Relaxed structures from a DFT study of N on O's site in In2O3 (Ia-3)

They can include metastable forms, forms that only their symmetry keeps from distorting, and reference structures, such as a clean host or a free molecule. Many lattices were held, and may come from another functional. Learned potentials proposed many of the starting structures, and made any amorphous part.

A supercell with the defect (32 In, 1 N and 47 O atoms, charge +2, net moment 1 μB), relaxed in r2SCAN:
80
Lattice="0 10.157 0 0 0 -10.157 -10.157 0 0" pbc="T T T"
In -0.075 0.009 -10.124
In -10.093 5.034 -10.074
In -7.58 7.866 -10.091
In -2.617 7.369 -10.045
O -6.529 1.323 -9.202
O -3.631 3.749 -9.205
O -8.701 6.363 -9.09
O -1.481 8.845 -9.082
O -0.996 1.454 -8.828
O -9.155 3.593 -8.812
O -1.343 6.064 -8.807
O -4.133 6.494 -8.791
O -6.046 8.722 -8.811
O -8.833 9.166 -8.766
O -3.758 0.977 -8.74
O -6.403 4.096 -8.738
In -5.081 2.535 -7.975
In -0.002 7.617 -7.915
In -2.232 0.032 -7.585
In -7.928 5.038 -7.58
In -2.878 5.08 -7.625
In -7.286 10.145 -7.63
In -0.001 2.527 -7.281
In -5.087 7.618 -7.255
O -8.821 0.95 -6.512
O -1.336 4.124 -6.52
O -6.415 6.049 -6.496
O -3.749 9.181 -6.499
O -6.05 1.417 -6.444
O -4.113 3.656 -6.442
O -9.202 6.511 -6.358
O -0.962 8.719 -6.354
O -1.423 1.348 -6.058
O -8.74 3.726 -6.054
O -3.636 6.411 -6.033
O -6.522 8.821 -6.035
In -5.069 0.009 -5.103
In -0.003 0.041 -5.081
In -7.596 2.206 -5.121
In -2.565 2.87 -5.123
In 0 5.037 -5.082
In -5.093 5.068 -5.101
In -7.585 7.268 -5.071
In -2.575 7.966 -5.069
O -3.644 1.337 -4.125
O -6.522 3.746 -4.121
O -1.471 6.386 -3.992
O -8.679 8.857 -4.009
O -9.168 1.455 -3.756
O -0.994 3.625 -3.758
O -6.378 0.993 -3.688
O -3.787 4.086 -3.684
O -8.822 6.031 -3.654
O -6.038 6.496 -3.725
O -4.116 8.745 -3.725
O -1.337 9.208 -3.651
In -10.151 7.624 -3.151
In -5.084 2.538 -2.896
In -7.883 0.109 -2.583
In -2.279 4.967 -2.59
In -2.901 0.025 -2.542
In -7.257 5.067 -2.537
In -10.152 2.547 -2.207
In -5.076 7.623 -2.198
O -1.364 1.029 -1.431
O -8.808 4.093 -1.412
O -3.562 6.109 -1.394
O -6.559 9.147 -1.409
O -4.131 1.43 -1.345
O -6.036 3.65 -1.346
O -8.755 1.245 -0.988
O -1.396 3.863 -0.982
O -6.425 6.396 -0.963
O -0.431 7.155 -1.021
N -9.634 8.191 -1.002
O -3.709 8.842 -0.962
In -5.117 0.013 -0.002
In -2.555 2.216 -0.007
In -7.602 2.856 -0.007
In -5.046 5.058 0.001

A supercell with the defect (32 In, 1 N and 47 O atoms, charge +2, net moment 1 μB), relaxed in HSE06:
80
Lattice="0 10.157 0 0 0 -10.157 -10.157 0 0" pbc="T T T"
In -5.12 0.014 -10.154
In -0.075 0.011 -10.121
In -10.089 5.023 -10.066
In -5.048 5.056 -10.15
In -7.583 7.865 -10.093
In -2.629 7.37 -10.04
O -6.531 1.32 -9.195
O -3.628 3.75 -9.199
O -8.697 6.356 -9.09
O -1.489 8.845 -9.087
O -1.003 1.453 -8.83
O -9.148 3.589 -8.812
O -1.34 6.07 -8.816
O -4.129 6.491 -8.786
O -6.055 8.72 -8.81
O -8.838 9.162 -8.759
O -3.762 0.985 -8.738
O -6.4 4.087 -8.735
In -5.081 2.533 -7.968
In -0.002 7.618 -7.917
In -2.237 0.028 -7.589
In -7.923 5.04 -7.581
In -2.874 5.079 -7.623
In -7.292 10.144 -7.627
In -0.002 2.525 -7.284
In -5.09 7.619 -7.255
O -8.824 0.96 -6.509
O -1.333 4.118 -6.521
O -6.413 6.052 -6.492
O -3.754 9.178 -6.497
O -6.058 1.416 -6.441
O -4.106 3.657 -6.439
O -9.198 6.513 -6.36
O -0.969 8.717 -6.358
O -1.428 1.345 -6.069
O -8.738 3.73 -6.063
O -3.636 6.411 -6.037
O -6.522 8.821 -6.039
In -5.069 0.011 -5.102
In -0.007 0.044 -5.086
In -7.597 2.213 -5.121
In -2.564 2.864 -5.124
In -10.154 5.034 -5.086
In -5.093 5.068 -5.099
In -7.584 7.268 -5.072
In -2.577 7.967 -5.072
O -3.645 1.337 -4.118
O -6.521 3.748 -4.113
O -1.47 6.384 -3.989
O -8.683 8.859 -4.007
O -9.165 1.457 -3.759
O -0.999 3.624 -3.762
O -6.377 1.001 -3.691
O -3.788 4.08 -3.686
O -8.822 6.036 -3.659
O -6.044 6.496 -3.723
O -4.11 8.747 -3.724
O -1.337 9.204 -3.659
In -10.152 7.625 -3.162
In -5.084 2.538 -2.892
In -7.879 0.113 -2.59
In -2.284 4.964 -2.595
In -2.9 0.025 -2.541
In -7.258 5.067 -2.534
In -10.153 2.546 -2.21
In -5.078 7.626 -2.199
O -1.365 1.033 -1.43
O -8.807 4.086 -1.408
O -3.555 6.109 -1.388
O -6.564 9.147 -1.409
O -4.127 1.428 -1.343
O -6.04 3.651 -1.342
O -8.758 1.242 -0.998
O -1.39 3.867 -0.992
O -6.416 6.397 -0.967
O -0.403 7.175 -1.033
N -9.63 8.194 -0.991
O -3.72 8.84 -0.966
In -2.557 2.218 -0.006
In -7.601 2.851 -0.006

A supercell with the defect (32 In, 1 N and 47 O atoms, charge +2, net moment 1 μB), relaxed in PBEsol:
80
Lattice="0 10.157 0 0 0 -10.157 -10.157 0 0" pbc="T T T"
In -5.048 5.056 -10.156
In -10.094 5.03 -10.069
In -7.594 7.867 -10.104
In -0.078 10.155 -10.136
In -2.625 7.366 -10.039
O -6.529 1.322 -9.2
O -3.631 3.747 -9.201
O -8.703 6.362 -9.085
O -1.484 8.84 -9.08
O -0.996 1.446 -8.831
O -9.15 3.592 -8.81
O -1.345 6.063 -8.804
O -4.134 6.488 -8.787
O -6.055 8.719 -8.816
O -8.838 9.164 -8.769
O -3.758 0.978 -8.744
O -6.404 4.092 -8.741
In -5.08 2.534 -7.977
In -0.003 7.616 -7.917
In -2.231 0.032 -7.586
In -7.928 5.038 -7.579
In -2.878 5.078 -7.622
In -7.287 10.142 -7.632
In -0.002 2.526 -7.282
In -5.088 7.62 -7.255
O -8.819 0.954 -6.514
O -1.334 4.123 -6.515
O -6.413 6.051 -6.495
O -3.747 9.178 -6.498
O -6.052 1.414 -6.447
O -4.111 3.658 -6.442
O -9.198 6.51 -6.359
O -0.963 8.722 -6.357
O -1.421 1.35 -6.063
O -8.744 3.728 -6.055
O -3.634 6.412 -6.033
O -6.518 8.821 -6.041
In -5.066 0.01 -5.106
In -0.001 0.042 -5.084
In -7.595 2.209 -5.124
In -2.562 2.872 -5.123
In -10.156 5.043 -5.077
In -5.093 5.07 -5.102
In -7.583 7.268 -5.073
In -2.569 7.967 -5.067
O -3.644 1.34 -4.124
O -6.519 3.747 -4.119
O -1.461 6.396 -3.977
O -8.669 8.869 -4.022
O -9.165 1.46 -3.759
O -0.995 3.631 -3.756
O -6.376 0.999 -3.697
O -3.783 4.086 -3.688
O -8.818 6.041 -3.651
O -6.038 6.495 -3.726
O -4.112 8.749 -3.725
O -1.335 9.212 -3.654
In -10.137 7.642 -3.138
In -5.082 2.54 -2.899
In -7.878 0.116 -2.587
In -2.279 4.969 -2.587
In -2.903 0.027 -2.543
In -7.255 5.068 -2.536
In -10.152 2.548 -2.206
In -5.076 7.624 -2.199
O -1.365 1.031 -1.434
O -8.807 4.092 -1.409
O -3.567 6.107 -1.388
O -6.557 9.147 -1.412
O -4.131 1.427 -1.346
O -6.037 3.651 -1.347
O -8.757 1.246 -0.993
O -1.394 3.86 -0.983
O -6.423 6.398 -0.967
O -0.429 7.153 -0.98
N -9.642 8.181 -1.011
O -3.712 8.84 -0.966
In -5.119 0.012 -0.003
In -2.554 2.214 -0.007
In -7.602 2.855 -0.009

A supercell with the defect (32 In, 1 N and 47 O atoms, charge +2, net moment 1 μB), relaxed in RPBE:
80
Lattice="0 10.157 0 0 0 -10.157 -10.157 0 0" pbc="T T T"
In -0.079 0.001 -10.136
In -10.094 5.032 -10.072
In -7.592 7.868 -10.104
In -2.618 7.366 -10.044
O -6.538 1.317 -9.205
O -3.62 3.754 -9.205
O -8.691 6.358 -9.089
O -1.49 8.849 -9.083
O -0.993 1.46 -8.835
O -9.154 3.582 -8.815
O -1.34 6.061 -8.794
O -4.14 6.499 -8.794
O -6.047 8.71 -8.821
O -8.841 9.169 -8.765
O -3.762 0.973 -8.736
O -6.398 4.099 -8.733
In -5.08 2.534 -7.98
In -0.002 7.617 -7.916
In -2.229 0.037 -7.583
In -7.929 5.033 -7.576
In -2.879 5.082 -7.623
In -7.285 10.142 -7.634
In -0.002 2.526 -7.278
In -5.088 7.619 -7.254
O -8.825 0.945 -6.523
O -1.329 4.129 -6.527
O -6.409 6.047 -6.505
O -3.751 9.181 -6.509
O -6.047 1.423 -6.442
O -4.117 3.65 -6.437
O -9.204 6.519 -6.352
O -0.958 8.712 -6.349
O -1.429 1.346 -6.052
O -8.736 3.729 -6.046
O -3.623 6.406 -6.029
O -6.531 8.826 -6.037
In -5.067 0.009 -5.106
In 0 0.04 -5.08
In -7.594 2.201 -5.122
In -2.564 2.877 -5.121
In -0.001 5.043 -5.076
In -5.093 5.07 -5.101
In -7.585 7.266 -5.071
In -2.569 7.968 -5.066
O -3.635 1.336 -4.129
O -6.53 3.749 -4.123
O -1.474 6.392 -3.987
O -8.661 8.866 -4.023
O -9.169 1.466 -3.759
O -0.992 3.62 -3.758
O -6.372 0.987 -3.682
O -3.789 4.096 -3.673
O -6.033 6.504 -3.731
O -4.117 8.738 -3.731
O -8.825 6.029 -3.638
O -1.329 9.217 -3.638
In -10.141 7.635 -3.139
In -5.082 2.539 -2.9
In -7.887 0.107 -2.579
In -2.27 4.974 -2.582
In -2.904 0.027 -2.542
In -7.254 5.067 -2.536
In -10.15 2.549 -2.204
In -5.074 7.623 -2.197
O -1.358 1.026 -1.444
O -8.814 4.099 -1.42
O -3.571 6.11 -1.397
O -6.551 9.144 -1.419
O -4.134 1.439 -1.34
O -6.033 3.64 -1.342
O -8.748 1.242 -0.981
O -1.404 3.865 -0.973
O -6.436 6.391 -0.965
O -0.439 7.146 -0.995
N -9.637 8.187 -1.016
O -3.696 8.847 -0.964
In -5.118 0.011 -0.005
In -2.553 2.215 -0.009
In -7.602 2.857 -0.01
In -5.045 5.057 -0.002
